Relaxed structures from a DFT study of Se on Ga's site in free-standing monolayer GaSe

They can include metastable forms and reference structures, such as a clean host or a free molecule. Learned potentials proposed many of the starting structures, and made any amorphous part.

A slab (Ga71Se73, charge +2, net moment 1 μB), relaxed in r2SCAN+rVV10:
144
Lattice="22.5035 0 0 -11.2517 19.4886 0 0 0 21" pbc="T T F"
Se 3.763 2.207 8.06
Se 7.503 2.163 8.108
Se 11.253 2.161 8.123
Se 15.002 2.161 8.117
Se 18.739 2.205 8.07
Se -0.001 2.307 8.122
Se 5.637 5.424 8.091
Se 9.377 5.408 8.119
Se 13.127 5.407 8.122
Se 16.867 5.422 8.099
Se -3.755 8.679 8.096
Se 0 8.689 8.133
Se 3.755 8.682 8.094
Se 7.501 8.659 8.107
Se 11.251 8.652 8.121
Se 15.002 8.657 8.109
Se -5.623 11.905 8.109
Se -1.875 11.923 8.105
Se 1.877 11.925 8.106
Se 5.623 11.907 8.112
Se 9.37 11.892 8.119
Se 13.132 11.892 8.117
Se -7.484 15.125 8.069
Se 7.483 15.126 8.076
Se 11.25 15.116 8.102
Se -3.751 15.16 8.113
Se 0.002 15.163 8.108
Se 3.753 15.161 8.119
Se -9.301 18.335 8.118
Se 9.298 18.334 8.126
Se -5.604 18.392 8.075
Se -1.872 18.409 8.117
Se 1.875 18.409 8.122
Se 5.605 18.391 8.087
Se -1.887 5.441 8.172
Se 1.886 5.443 8.17
Ga 0 0.052 8.729
Ga 3.832 0.057 9.198
Ga 18.671 0.058 9.211
Ga 7.51 -0.001 9.269
Ga 11.252 -0.001 9.284
Ga 14.994 -0.002 9.279
Ga 9.379 3.246 9.275
Ga 13.124 3.245 9.279
Ga 1.964 3.29 9.316
Ga 5.653 3.274 9.263
Ga 16.851 3.273 9.274
Ga 20.539 3.29 9.321
Ga -0.001 6.544 9.287
Ga 3.801 6.542 9.272
Ga 7.508 6.501 9.272
Ga 11.251 6.488 9.276
Ga 14.995 6.501 9.276
Ga 18.703 6.541 9.277
Ga 5.632 9.745 9.273
Ga 9.372 9.724 9.278
Ga 13.131 9.724 9.277
Ga 16.872 9.743 9.273
Ga -1.894 9.771 9.274
Ga 1.894 9.771 9.274
Ga 11.251 12.937 9.281
Ga -3.75 12.993 9.272
Ga 0 13.001 9.274
Ga 3.751 12.993 9.277
Ga 7.491 12.969 9.278
Ga 15.012 12.969 9.273
Ga 9.356 16.099 9.285
Ga 13.147 16.1 9.278
Ga -5.63 16.225 9.26
Ga -1.87 16.24 9.273
Ga 1.871 16.24 9.277
Ga 5.631 16.225 9.27
Se 11.251 18.45 11.096
Ga 3.824 0.096 11.611
Ga 18.677 0.097 11.623
Ga 7.492 0.003 11.706
Ga 11.251 0 11.718
Ga 15.01 0.003 11.716
Ga 9.375 3.242 11.709
Ga 13.127 3.242 11.714
Ga 5.633 3.269 11.7
Ga 16.869 3.269 11.71
Ga -0.001 6.539 11.733
Ga 3.786 6.533 11.702
Ga 7.504 6.496 11.705
Ga 11.251 6.484 11.712
Ga 14.999 6.496 11.71
Ga 18.718 6.533 11.707
Ga 5.628 9.738 11.705
Ga 9.371 9.719 11.711
Ga 13.131 9.718 11.711
Ga 16.876 9.738 11.705
Ga -1.894 9.773 11.707
Ga 1.894 9.774 11.707
Ga 7.485 12.949 11.717
Ga 11.251 12.93 11.716
Ga 15.018 12.949 11.713
Ga -3.751 12.995 11.705
Ga 0 13.004 11.707
Ga 3.751 12.995 11.71
Ga 9.301 16.036 11.716
Ga 13.202 16.037 11.71
Ga -5.632 16.223 11.695
Ga -1.871 16.243 11.704
Ga 1.87 16.243 11.709
Ga 5.631 16.223 11.706
Ga -1.838 3.248 11.767
Ga 1.836 3.247 11.763
Se -9.432 18.389 12.636
Se 9.437 18.389 12.639
Se 0.001 2.112 12.726
Se -1.895 5.452 12.829
Se 1.896 5.451 12.823
Se 3.751 2.173 12.867
Se 7.487 2.163 12.864
Se 11.25 2.164 12.871
Se 15.013 2.164 12.873
Se 18.752 2.174 12.877
Se 5.628 5.417 12.874
Se 9.371 5.405 12.864
Se 13.13 5.406 12.866
Se 16.875 5.418 12.881
Se 11.251 8.647 12.868
Se -3.754 8.678 12.881
Se 0 8.702 12.854
Se 3.753 8.677 12.879
Se 7.496 8.652 12.874
Se 15.007 8.653 12.875
Se -5.615 11.894 12.873
Se -1.877 11.928 12.875
Se 1.876 11.928 12.877
Se 5.614 11.893 12.878
Se 9.369 11.883 12.877
Se 13.135 11.884 12.874
Se -7.447 15.099 12.932
Se 7.447 15.097 12.94
Se 11.253 15.112 12.88
Se -3.756 15.17 12.859
Se -0.001 15.167 12.874
Se 3.754 15.169 12.867
Se -5.691 18.403 12.851
Se -1.893 18.407 12.869
Se 1.889 18.407 12.875
Se 5.689 18.402 12.863

A slab (Ga71Se73, charge +2, net moment 1 μB), relaxed in r2SCAN+rVV10:
144
Lattice="22.5035 0 0 -11.2517 19.4886 0 0 0 21" pbc="T T F"
Se -7.465 15.112 8.023
Se 7.467 15.113 8.023
Se 11.252 15.092 7.972
Se -9.278 18.331 8.038
Se 9.279 18.331 8.037
Se 3.745 2.208 8.089
Se 7.501 2.169 8.111
Se 11.252 2.164 8.108
Se 15.003 2.169 8.11
Se 18.758 2.208 8.089
Se -1.864 5.406 8.145
Se 1.864 5.405 8.146
Se 5.623 5.415 8.112
Se 9.375 5.404 8.1
Se 13.129 5.404 8.1
Se 16.881 5.415 8.112
Se 7.494 8.644 8.088
Se 11.252 8.638 8.08
Se 15.01 8.644 8.089
Se -3.741 8.653 8.105
Se 0 8.655 8.118
Se 3.741 8.653 8.104
Se -5.61 11.887 8.079
Se -1.87 11.906 8.096
Se 1.87 11.906 8.095
Se 5.611 11.887 8.077
Se 9.365 11.872 8.059
Se 13.139 11.872 8.06
Se -3.74 15.155 8.081
Se 0 15.16 8.092
Se 3.741 15.155 8.079
Se -5.605 18.405 8.066
Se -1.871 18.411 8.103
Se 1.872 18.411 8.103
Se 5.605 18.406 8.064
Se 0 2.187 8.24
Ga 11.252 19.374 8.788
Ga 9.371 16.11 9.142
Ga 13.133 16.108 9.142
Ga 3.822 0.048 9.196
Ga 18.682 0.048 9.195
Ga 9.376 9.71 9.241
Ga 13.127 9.71 9.242
Ga 11.252 12.929 9.198
Ga -3.746 12.986 9.248
Ga 3.746 12.986 9.247
Ga 7.49 12.951 9.22
Ga 15.014 12.951 9.221
Ga -5.617 16.225 9.219
Ga 5.617 16.226 9.218
Ga 7.518 0.004 9.261
Ga 11.252 0.005 9.273
Ga 14.986 0.005 9.261
Ga 1.946 3.286 9.348
Ga 5.65 3.267 9.276
Ga 9.385 3.252 9.273
Ga 13.118 3.252 9.272
Ga 16.853 3.267 9.276
Ga 20.557 3.288 9.348
Ga 0 6.516 9.308
Ga 3.761 6.507 9.281
Ga 7.511 6.492 9.267
Ga 11.252 6.483 9.261
Ga 14.993 6.492 9.268
Ga 18.742 6.507 9.281
Ga 5.625 9.73 9.255
Ga 16.878 9.729 9.256
Ga -1.875 9.75 9.271
Ga 1.876 9.75 9.271
Ga 0 12.995 9.259
Ga -1.869 16.24 9.257
Ga 1.87 16.24 9.256
Se 11.253 19.358 11.503
Ga 3.838 0.102 11.615
Ga 18.667 0.102 11.614
Ga 11.251 12.924 11.637
Ga 9.381 16.069 11.561
Ga 13.124 16.066 11.561
Ga -5.628 16.233 11.649
Ga 5.628 16.233 11.648
Ga 7.506 0.013 11.698
Ga 11.252 0.007 11.707
Ga 14.998 0.013 11.697
Ga 5.644 3.272 11.714
Ga 9.384 3.252 11.706
Ga 13.119 3.252 11.706
Ga 16.859 3.272 11.714
Ga 0 6.547 11.738
Ga 3.777 6.537 11.714
Ga 7.514 6.496 11.7
Ga 11.252 6.485 11.695
Ga 14.99 6.496 11.701
Ga 18.727 6.537 11.714
Ga 5.637 9.748 11.688
Ga 9.379 9.714 11.674
Ga 13.125 9.714 11.675
Ga 16.867 9.748 11.69
Ga -1.881 9.768 11.704
Ga 1.882 9.768 11.703
Ga -3.754 12.998 11.681
Ga 0 13.006 11.692
Ga 3.755 12.999 11.679
Ga 7.503 12.959 11.656
Ga 15.002 12.958 11.658
Ga -1.874 16.246 11.688
Ga 1.875 16.246 11.687
Ga -1.903 3.338 11.778
Ga 1.903 3.338 11.778
Se -9.417 18.349 12.654
Se 9.419 18.352 12.656
Se 11.252 8.654 12.85
Se -5.636 11.922 12.844
Se 5.636 11.922 12.842
Se 9.379 11.895 12.821
Se 13.124 11.896 12.821
Se 11.252 15.118 12.798
Se -7.517 15.16 12.818
Se -3.772 15.173 12.837
Se 3.772 15.173 12.836
Se 7.518 15.161 12.815
Se -5.683 18.398 12.836
Se 5.684 18.398 12.835
Se 3.753 2.167 12.894
Se 7.499 2.164 12.869
Se 11.252 2.164 12.873
Se 15.004 2.164 12.869
Se 18.75 2.167 12.892
Se 5.632 5.424 12.875
Se 9.379 5.411 12.868
Se 13.125 5.411 12.868
Se 16.871 5.424 12.876
Se -1.893 5.489 12.914
Se 1.894 5.489 12.913
Se -3.761 8.692 12.871
Se 0 8.705 12.882
Se 3.762 8.692 12.87
Se 7.505 8.662 12.855
Se 14.998 8.662 12.856
Se -1.882 11.935 12.857
Se 1.883 11.935 12.856
Se 0.001 15.171 12.855
Se -1.889 18.406 12.862
Se 1.89 18.406 12.861
Se -0.001 2.436 13.028

A slab (Ga71Se73, net moment 1 μB), relaxed in r2SCAN+rVV10:
144
Lattice="22.5035 0 0 -11.2517 19.4886 0 0 0 21" pbc="T T F"
Se 0.005 2.341 7.74
Se 3.801 2.15 7.883
Se 7.532 2.166 7.927
Se 5.649 5.432 7.921
Se 9.394 5.424 7.95
Se -1.901 5.456 7.893
Se 1.903 5.484 7.859
Se -0.002 8.69 7.929
Se 3.77 8.697 7.938
Se -9.314 18.388 7.909
Se 18.732 2.094 8.018
Se 11.27 2.165 7.959
Se 15.008 2.158 7.975
Se 13.132 5.417 7.967
Se 16.873 5.403 7.968
Se -3.766 8.679 7.957
Se 7.517 8.686 7.965
Se 11.256 8.678 7.98
Se 14.996 8.671 7.978
Se -5.642 11.926 7.981
Se -1.88 11.921 7.961
Se 1.885 11.929 7.968
Se 5.642 11.942 7.984
Se 9.386 11.936 8.008
Se 13.111 11.933 8.007
Se -7.527 15.177 8.016
Se -3.754 15.158 7.97
Se 0.01 15.161 7.976
Se 3.776 15.172 8.011
Se -5.605 18.399 7.956
Se -1.858 18.401 7.951
Se 1.894 18.399 7.974
Se 9.378 18.406 8.037
Se 7.547 15.209 8.126
Se 11.215 15.197 8.113
Se 5.671 18.41 8.093
Ga 0.071 0.176 8.749
Ga 1.932 3.304 8.951
Ga 20.601 3.286 9.022
Ga 0.001 6.511 9.047
Ga 3.781 0.007 9.108
Ga 7.525 0.005 9.102
Ga 13.138 3.249 9.129
Ga 16.87 3.241 9.146
Ga 5.657 3.26 9.068
Ga 9.395 3.255 9.105
Ga 3.773 6.525 9.07
Ga 7.519 6.511 9.104
Ga 11.261 6.506 9.126
Ga 15.002 6.499 9.13
Ga 18.741 6.512 9.107
Ga -5.635 9.757 9.133
Ga -1.881 9.754 9.108
Ga 1.882 9.757 9.102
Ga 5.639 9.768 9.123
Ga 9.385 9.762 9.147
Ga 13.125 9.757 9.149
Ga -3.754 12.996 9.132
Ga 0 12.995 9.128
Ga -5.621 16.242 9.141
Ga -1.872 16.241 9.124
Ga 0.014 19.485 9.119
Ga 14.998 0.004 9.166
Ga 3.759 13.002 9.153
Ga 7.51 12.995 9.191
Ga 11.247 12.998 9.208
Ga 14.993 13 9.162
Ga 1.884 16.242 9.151
Ga 5.621 16.242 9.242
Ga -9.385 16.262 9.212
Ga 7.542 19.466 9.324
Ga 9.394 16.296 9.369
Se 22.361 0.116 11.162
Ga 1.973 3.28 11.371
Ga 20.557 3.273 11.446
Ga 7.516 0.002 11.532
Ga 5.651 3.249 11.499
Ga 9.387 3.253 11.537
Ga -0.001 6.489 11.479
Ga 3.76 6.489 11.504
Ga 7.511 6.5 11.535
Ga 18.746 6.489 11.541
Ga -1.879 9.735 11.539
Ga 1.872 9.733 11.533
Ga -7.501 19.454 11.545
Ga 13.134 3.249 11.561
Ga 16.876 3.226 11.577
Ga 11.257 6.5 11.557
Ga 15.005 6.494 11.562
Ga 5.617 9.73 11.555
Ga 13.127 9.749 11.581
Ga 16.877 9.74 11.565
Ga 9.38 9.751 11.579
Ga -3.752 12.985 11.564
Ga -0.008 12.982 11.558
Ga 3.739 12.979 11.586
Ga 7.474 12.956 11.615
Ga 11.241 13.004 11.637
Ga 15.001 12.984 11.593
Ga -5.619 16.237 11.571
Ga -1.88 16.237 11.556
Ga 1.863 16.233 11.584
Ga -9.371 16.266 11.65
Ga -0.009 19.484 11.551
Ga 3.709 19.478 11.59
Ga 5.598 16.226 11.67
Ga 9.319 16.348 11.831
Ga 7.57 19.361 11.784
Se 0.043 2.121 12.42
Se 3.75 2.179 12.629
Se 1.864 5.373 12.629
Se 7.503 2.172 12.685
Se 11.248 2.166 12.706
Se 14.994 2.169 12.74
Se 18.787 2.18 12.717
Se -1.849 5.392 12.665
Se 5.624 5.405 12.67
Se 9.375 5.413 12.703
Se 13.128 5.415 12.719
Se 16.885 5.409 12.715
Se -3.742 8.645 12.708
Se 0 8.628 12.675
Se 3.735 8.627 12.692
Se 7.495 8.649 12.713
Se 11.253 8.654 12.731
Se 15.008 8.655 12.727
Se -5.617 11.898 12.734
Se -1.878 11.89 12.715
Se 1.855 11.879 12.717
Se -7.477 15.149 12.748
Se -0.02 15.143 12.723
Se -3.746 15.151 12.724
Se -5.6 18.418 12.702
Se -1.884 18.407 12.71
Se 1.828 18.4 12.741
Se 5.59 11.86 12.751
Se 9.367 11.89 12.774
Se 13.134 11.901 12.762
Se 3.701 15.125 12.775
Se 7.442 15.069 12.804
Se 11.268 15.16 12.803
Se -9.258 18.386 12.826
Se 5.52 18.407 12.79
Se 9.057 18.229 13.26

A slab (Ga71Se73, net moment 1 μB), relaxed in r2SCAN+rVV10:
144
Lattice="22.5035 0 0 -11.2517 19.4886 0 0 0 21" pbc="T T F"
Se 9.237 18.334 7.93
Se 5.57 18.396 8.047
Se -0.019 2.248 8.126
Se 11.235 2.168 8.122
Se 14.987 2.175 8.097
Se 18.754 2.232 8.068
Se -1.876 5.425 8.15
Se 5.615 5.404 8.147
Se 9.365 5.41 8.129
Se 13.117 5.42 8.112
Se 16.869 5.437 8.102
Se 3.74 8.647 8.128
Se -3.75 8.675 8.113
Se -0.001 8.655 8.139
Se 7.495 8.652 8.125
Se 11.248 8.661 8.12
Se 14.998 8.671 8.116
Se -5.625 11.916 8.129
Se -1.878 11.913 8.128
Se 1.868 11.903 8.12
Se 5.616 11.891 8.113
Se 9.378 11.905 8.117
Se 13.131 11.913 8.128
Se 3.733 15.15 8.098
Se 7.476 15.118 8.051
Se -7.494 15.16 8.149
Se -3.759 15.167 8.149
Se -0.012 15.159 8.118
Se -1.892 18.409 8.135
Se 1.851 18.41 8.105
Se 3.728 2.167 8.204
Se 7.482 2.164 8.152
Se 1.865 5.387 8.184
Se 11.283 15.164 8.156
Se -9.337 18.383 8.158
Se -5.649 18.411 8.193
Ga 11.125 19.487 8.861
Ga 18.688 0.043 9.134
Ga 14.979 0.007 9.249
Ga 5.623 16.229 9.226
Ga 9.341 16.204 9.221
Ga 7.501 0.005 9.319
Ga 11.24 0.005 9.284
Ga 9.366 3.249 9.296
Ga 5.623 3.254 9.334
Ga 13.115 3.255 9.27
Ga 16.86 3.271 9.252
Ga -3.762 6.516 9.282
Ga -0.004 6.501 9.33
Ga 3.746 6.493 9.316
Ga 7.492 6.491 9.295
Ga 11.244 6.495 9.281
Ga 14.994 6.504 9.271
Ga -5.625 9.745 9.279
Ga -1.876 9.745 9.289
Ga 1.872 9.74 9.293
Ga 5.615 9.729 9.283
Ga 9.371 9.736 9.28
Ga 13.124 9.744 9.282
Ga -7.496 12.988 9.298
Ga -3.749 12.993 9.295
Ga -0.001 12.993 9.283
Ga 3.744 12.986 9.268
Ga 7.49 12.978 9.263
Ga 11.251 12.976 9.289
Ga -5.629 16.233 9.332
Ga -1.876 16.244 9.296
Ga 1.866 16.243 9.265
Ga 3.756 0.027 9.384
Ga 1.879 3.252 9.422
Ga 20.589 3.284 9.363
Ga -9.354 16.214 9.37
Se 11.284 18.631 11.138
Ga 18.701 0.095 11.552
Ga 9.319 16.157 11.65
Ga 7.533 0.005 11.749
Ga 11.269 0.006 11.715
Ga 15.016 0.012 11.682
Ga 9.373 3.249 11.728
Ga 13.125 3.252 11.701
Ga 16.881 3.269 11.685
Ga -3.745 6.512 11.711
Ga 3.739 6.501 11.745
Ga 7.494 6.492 11.727
Ga 11.248 6.493 11.712
Ga 14.999 6.498 11.702
Ga -5.618 9.735 11.709
Ga -1.872 9.746 11.722
Ga 1.878 9.748 11.725
Ga 5.62 9.737 11.714
Ga 9.373 9.737 11.711
Ga 13.125 9.739 11.713
Ga -7.479 12.964 11.731
Ga -3.739 12.987 11.726
Ga 0.008 12.997 11.714
Ga 3.754 12.995 11.699
Ga 7.495 12.976 11.699
Ga 11.255 12.98 11.719
Ga -1.857 16.244 11.726
Ga 1.881 16.247 11.695
Ga 5.635 16.234 11.66
Ga 3.78 0 11.818
Ga -1.773 3.229 11.801
Ga 5.61 3.25 11.766
Ga -0.001 6.497 11.763
Ga -9.285 16.202 11.806
Ga -5.608 16.223 11.766
Ga 1.76 3.201 11.858
Se 9.422 18.46 12.599
Se 15.011 2.169 12.844
Se 18.74 2.161 12.83
Se 3.767 15.174 12.841
Se 11.228 15.167 12.846
Se 5.69 18.413 12.798
Se 3.749 2.174 12.936
Se 7.51 2.169 12.905
Se 11.261 2.169 12.874
Se -1.906 5.447 12.887
Se 1.886 5.442 12.912
Se 5.627 5.425 12.903
Se 9.379 5.416 12.882
Se 13.128 5.413 12.865
Se 16.873 5.42 12.858
Se -3.754 8.671 12.878
Se 0.002 8.683 12.891
Se 3.755 8.678 12.89
Se 7.5 8.665 12.876
Se 11.25 8.659 12.872
Se 15.002 8.66 12.867
Se -5.608 11.886 12.883
Se -1.862 11.914 12.879
Se 1.886 11.924 12.872
Se 5.625 11.91 12.862
Se 9.37 11.906 12.867
Se 13.127 11.902 12.881
Se -3.717 15.148 12.896
Se 7.469 15.138 12.874
Se 0.023 15.163 12.874
Se -5.57 18.392 12.923
Se -1.839 18.405 12.893
Se 1.909 18.41 12.858
Se -0.033 2.205 13.018
Se -7.435 15.08 12.954
Se -9.186 18.299 13.07

A slab (Ga71Se73, net moment 1 μB), relaxed in r2SCAN+rVV10:
144
Lattice="22.5035 0 0 -11.2517 19.4886 0 0 0 21" pbc="T T F"
Se -9.224 18.312 7.744
Se -5.604 11.875 7.942
Se 9.363 11.884 7.933
Se 13.132 11.881 7.927
Se -7.453 15.098 7.862
Se -3.724 15.145 7.932
Se 11.213 15.123 7.89
Se -5.574 18.406 7.894
Se 9.331 18.362 7.912
Se 0.001 2.169 8.034
Se 3.702 2.221 8.017
Se 7.496 2.175 7.97
Se 11.265 2.166 7.982
Se 15.031 2.167 8.012
Se 5.618 5.414 7.978
Se 9.378 5.408 7.971
Se 13.14 5.402 7.985
Se 16.897 5.393 8.013
Se -3.73 8.632 7.989
Se 0 8.634 8.015
Se 7.492 8.647 7.964
Se 11.253 8.642 7.955
Se 15.016 8.636 7.971
Se 3.737 8.65 7.979
Se -1.862 11.891 7.972
Se 1.875 11.9 7.981
Se 5.614 11.898 7.957
Se 7.486 15.144 7.963
Se 0.014 15.156 7.965
Se 3.754 15.161 7.975
Se -1.851 18.411 7.96
Se 1.899 18.411 7.985
Se 5.658 18.419 8.023
Se 18.805 2.178 8.118
Se -1.854 5.35 8.128
Se 1.858 5.375 8.095
Ga -11.132 19.344 8.742
Ga 3.801 0.006 9.022
Ga 13.15 16.163 8.956
Ga 7.522 0.003 9.109
Ga 11.269 0.002 9.137
Ga 9.381 3.247 9.133
Ga 5.625 3.259 9.148
Ga 7.498 6.487 9.133
Ga 11.257 6.484 9.131
Ga -5.611 9.721 9.128
Ga 5.617 9.735 9.125
Ga 9.374 9.726 9.111
Ga 13.132 9.722 9.109
Ga -3.742 12.981 9.106
Ga 0.003 12.991 9.132
Ga 3.751 12.99 9.13
Ga 7.495 12.97 9.108
Ga 11.247 12.96 9.074
Ga 15.017 12.959 9.075
Ga -5.613 16.233 9.05
Ga -1.863 16.241 9.111
Ga 1.882 16.242 9.137
Ga 5.626 16.235 9.146
Ga 9.369 16.214 9.115
Ga 15.015 0.005 9.167
Ga 13.14 3.243 9.154
Ga 16.886 3.25 9.213
Ga 0.004 6.5 9.245
Ga 3.757 6.498 9.17
Ga 15.015 6.48 9.152
Ga 18.752 6.487 9.196
Ga -1.87 9.733 9.158
Ga 1.873 9.736 9.156
Ga 7.528 19.486 9.218
Ga 1.837 3.225 9.322
Ga -1.834 3.206 9.37
Se 0.161 0.051 11.159
Ga 3.809 0.052 11.446
Ga 13.108 16.141 11.376
Ga 7.498 0.01 11.543
Ga 9.377 9.733 11.542
Ga 13.126 9.734 11.54
Ga -3.758 13.001 11.537
Ga 7.495 12.977 11.538
Ga 11.241 12.97 11.505
Ga 14.993 12.988 11.508
Ga -5.632 16.245 11.482
Ga -1.881 16.248 11.542
Ga 11.249 0.003 11.569
Ga 14.995 0.005 11.598
Ga 9.374 3.248 11.565
Ga 13.132 3.246 11.586
Ga 5.61 3.261 11.579
Ga 16.894 3.252 11.642
Ga -3.767 6.537 11.62
Ga 3.762 6.537 11.595
Ga 7.499 6.49 11.565
Ga 11.253 6.49 11.562
Ga 15.007 6.49 11.585
Ga -5.632 9.758 11.56
Ga -1.88 9.76 11.591
Ga 1.875 9.758 11.589
Ga 5.626 9.754 11.556
Ga -0.005 13.004 11.563
Ga 3.75 12.998 11.562
Ga 1.871 16.246 11.569
Ga 5.62 16.235 11.576
Ga 9.346 16.258 11.552
Ga 0.003 6.527 11.673
Ga 7.524 19.47 11.657
Ga -1.752 3.243 11.832
Ga 1.733 3.252 11.783
Se -9.437 18.395 12.419
Se -7.529 15.188 12.635
Se 11.265 15.153 12.634
Se 3.749 2.13 12.718
Se 7.494 2.161 12.718
Se 11.244 2.164 12.731
Se 5.634 5.419 12.744
Se 9.378 5.412 12.724
Se 13.121 5.416 12.736
Se 3.77 8.704 12.746
Se 7.504 8.664 12.711
Se 11.252 8.663 12.709
Se 14.996 8.674 12.718
Se -5.647 11.941 12.696
Se -1.891 11.942 12.721
Se 1.873 11.934 12.728
Se 5.631 11.916 12.716
Se 9.381 11.905 12.691
Se 13.122 11.916 12.675
Se 7.499 15.128 12.708
Se -3.779 15.176 12.678
Se -0.016 15.171 12.718
Se 3.742 15.157 12.73
Se -5.659 18.395 12.667
Se -1.894 18.407 12.71
Se 1.86 18.404 12.739
Se 14.992 2.164 12.767
Se 18.748 2.151 12.808
Se 16.866 5.431 12.779
Se -1.92 5.507 12.807
Se 1.929 5.502 12.793
Se -3.774 8.716 12.756
Se -0.002 8.72 12.779
Se 9.296 18.31 12.84
Se 5.606 18.39 12.752
Se 0.009 2.523 13.256

A slab (Ga71Se73, net moment 3 μB), relaxed in r2SCAN+rVV10:
144
Lattice="22.5035 0 0 -11.2517 19.4886 0 0 0 21" pbc="T T F"
Se 0 2.255 8.015
Se -9.299 18.361 8.014
Se 9.299 18.361 8.015
Se 7.501 2.167 8.118
Se 11.252 2.166 8.121
Se 15.003 2.167 8.119
Se -1.878 5.415 8.136
Se 1.878 5.415 8.136
Se 5.627 5.412 8.119
Se 9.377 5.414 8.119
Se 13.127 5.414 8.119
Se 16.877 5.412 8.119
Se -3.75 8.663 8.117
Se 0 8.662 8.121
Se 3.751 8.663 8.117
Se 7.502 8.662 8.121
Se 11.252 8.661 8.12
Se 15.002 8.662 8.121
Se -5.625 11.909 8.118
Se -1.875 11.91 8.12
Se 1.876 11.91 8.12
Se 5.625 11.909 8.118
Se 9.378 11.91 8.119
Se 13.126 11.91 8.119
Se -7.501 15.155 8.137
Se -3.75 15.158 8.12
Se 0 15.158 8.12
Se 3.751 15.158 8.121
Se 7.502 15.155 8.137
Se -5.624 18.408 8.137
Se -1.874 18.405 8.117
Se 1.875 18.405 8.117
Se 5.624 18.408 8.137
Se 3.746 2.162 8.151
Se 18.758 2.162 8.151
Se 11.252 15.164 8.152
Ga 0 0 8.864
Ga 7.51 0.005 9.284
Ga 11.252 -0.001 9.278
Ga 14.993 0.004 9.284
Ga -1.869 3.25 9.302
Ga 1.87 3.25 9.302
Ga 9.376 3.249 9.28
Ga 13.128 3.249 9.28
Ga 5.635 3.253 9.289
Ga 16.869 3.253 9.289
Ga 0 6.503 9.29
Ga 3.759 6.502 9.284
Ga 7.502 6.496 9.28
Ga 11.252 6.496 9.28
Ga 15.002 6.496 9.28
Ga 18.745 6.502 9.284
Ga -5.625 9.745 9.278
Ga -1.876 9.745 9.28
Ga 1.876 9.745 9.28
Ga 5.625 9.745 9.279
Ga 9.378 9.745 9.28
Ga 13.126 9.745 9.28
Ga -3.751 12.992 9.28
Ga 0 12.992 9.28
Ga 3.751 12.992 9.28
Ga 7.5 12.983 9.284
Ga 11.252 12.982 9.29
Ga 15.003 12.983 9.284
Ga -9.372 16.246 9.304
Ga -5.62 16.237 9.291
Ga -1.875 16.241 9.28
Ga 1.875 16.241 9.28
Ga 5.62 16.237 9.291
Ga 9.373 16.245 9.304
Ga -7.504 19.483 9.303
Ga 7.503 19.483 9.303
Se 0.001 -0.001 11.259
Ga 7.515 0.003 11.713
Ga 11.252 -0.001 11.71
Ga 14.989 0.003 11.713
Ga 5.626 3.248 11.718
Ga 9.375 3.249 11.712
Ga 13.129 3.249 11.712
Ga 16.878 3.248 11.718
Ga -1.843 3.254 11.74
Ga 1.843 3.255 11.74
Ga 0 6.506 11.721
Ga 3.76 6.507 11.713
Ga 7.501 6.495 11.712
Ga 11.252 6.496 11.711
Ga 15.002 6.495 11.712
Ga 18.744 6.507 11.713
Ga -5.625 9.745 11.71
Ga -1.876 9.746 11.712
Ga 1.877 9.746 11.712
Ga 5.625 9.745 11.71
Ga 9.378 9.745 11.712
Ga 13.126 9.745 11.712
Ga -3.75 12.991 11.712
Ga 0 12.992 11.711
Ga 3.75 12.991 11.712
Ga 7.497 12.979 11.714
Ga 11.252 12.993 11.719
Ga 15.007 12.979 11.714
Ga -5.617 16.235 11.721
Ga -1.873 16.241 11.712
Ga 1.874 16.241 11.712
Ga 5.617 16.236 11.721
Ga -9.354 16.267 11.741
Ga 9.355 16.266 11.741
Ga -7.512 19.457 11.741
Ga 7.513 19.457 11.741
Se 3.743 2.161 12.856
Se 7.504 2.167 12.876
Se 11.252 2.166 12.868
Se 15 2.167 12.876
Se 18.761 2.161 12.857
Se -1.886 5.437 12.872
Se 1.887 5.437 12.872
Se 5.628 5.415 12.876
Se 9.378 5.414 12.871
Se 13.126 5.414 12.871
Se 16.876 5.415 12.876
Se -3.753 8.668 12.874
Se 0 8.671 12.875
Se 3.753 8.668 12.874
Se 7.501 8.662 12.868
Se 11.252 8.66 12.871
Se 15.002 8.662 12.869
Se -5.621 11.904 12.874
Se -1.874 11.91 12.871
Se 1.874 11.91 12.871
Se 5.621 11.904 12.874
Se 9.376 11.908 12.877
Se 13.127 11.907 12.877
Se -7.486 15.137 12.873
Se 7.487 15.137 12.873
Se -3.742 15.153 12.876
Se 0 15.157 12.871
Se 3.742 15.153 12.876
Se 11.252 15.167 12.857
Se -5.6 18.404 12.872
Se -1.868 18.405 12.874
Se 1.868 18.405 12.874
Se 5.6 18.404 12.873
Se 0 2.283 12.983
Se -9.274 18.347 12.986
Se 9.275 18.348 12.985
